Relaxed structures: GaAs0.6875Sb0.3125/AlAs on GaAs(001)

Each layer is strained to the substrate's lattice, and an alloy is one quasirandom cell.

A superlattice of the two layers (Al24As42Ga24Sb6), relaxed in r2SCAN:
96
Lattice="7.9917 0 0 0 7.9917 0 0 0 34.8057" pbc="T T T"
Ga 0.073 7.988 0.734
Ga 3.914 7.99 0.728
Ga 0.002 4 0.845
Ga 3.993 3.998 0.84
As 1.999 7.988 2.22
As 2.001 4.002 2.274
As 5.99 3.999 2.286
Sb 5.987 7.984 2.264
Ga 1.998 1.978 3.666
Ga 2.008 6.017 3.685
Ga 5.993 2.075 3.781
Ga 5.985 5.911 3.801
As 0.035 1.994 5.14
As 3.96 1.995 5.144
As 0.036 6 5.15
As 3.962 5.999 5.192
Ga 0.094 3.995 6.532
Ga 0.007 0.004 6.596
Ga 3.991 0.028 6.627
Ga 3.896 3.971 6.567
As 1.977 3.968 8.046
As 1.983 0.021 8.057
As 6.014 0.038 8.055
Sb 6.008 3.981 8.071
Ga 1.997 5.975 9.422
Ga 1.93 2.011 9.524
Ga 5.992 6.107 9.535
Ga 6.096 1.91 9.638
As 0.053 2.005 11.11
Sb 3.974 1.995 11.123
Sb 0.038 5.998 11.098
Sb 3.956 5.989 11.11
Ga 0.117 0.093 12.614
Ga 0.002 3.918 12.668
Ga 3.861 7.986 12.72
Ga 4.005 3.992 12.768
Sb 6.013 0.011 14.136
As 1.979 3.978 14.149
As 1.961 0.019 14.203
As 6.022 3.97 14.163
Ga 1.994 2.015 15.623
Ga 1.97 5.977 15.589
Ga 5.994 2.069 15.689
Ga 6.023 5.908 15.651
As 3.981 5.972 17.027
As 0.015 2.017 17.085
As 3.978 2.017 17.076
As 0.017 5.969 17.08
Al 0.018 3.994 18.518
Al 3.976 4.006 18.496
Al 0.001 7.989 18.476
Al 3.994 7.979 18.456
As 2.003 3.998 19.944
As 5.987 3.999 19.909
As 2.003 7.986 19.9
As 5.988 7.986 19.895
Al 2.002 1.986 21.341
Al 5.988 1.994 21.327
Al 1.999 6.002 21.348
Al 5.991 5.995 21.335
As 3.998 1.993 22.765
As 7.988 1.993 22.756
As 3.998 5.996 22.768
As 7.987 5.996 22.764
Al 3.996 -0.001 24.194
Al 7.989 0.001 24.189
Al 3.995 3.994 24.19
Al 7.99 3.993 24.185
As 1.996 0 25.615
As 5.994 0 25.615
As 1.996 3.994 25.616
As 5.994 3.994 25.616
Al 1.996 1.996 27.044
Al 5.993 1.994 27.04
Al 1.996 5.994 27.043
Al 5.993 5.996 27.039
As 3.997 1.992 28.467
As 7.987 1.992 28.467
As 3.997 5.999 28.466
As 7.988 5.998 28.468
Al 3.995 -0.001 29.904
Al 7.99 0 29.904
Al 4.004 3.996 29.882
Al 7.981 3.994 29.882
As 1.997 0 31.335
As 5.993 0 31.337
As 1.996 3.994 31.281
As 5.992 3.995 31.322
Al 1.997 2.025 32.731
Al 1.996 5.965 32.728
Al 5.992 2.004 32.76
Al 5.993 5.987 32.757
As 0.013 2.026 34.17
As 3.98 2.026 34.166
As 0.013 5.965 34.163
As 3.98 5.965 34.161
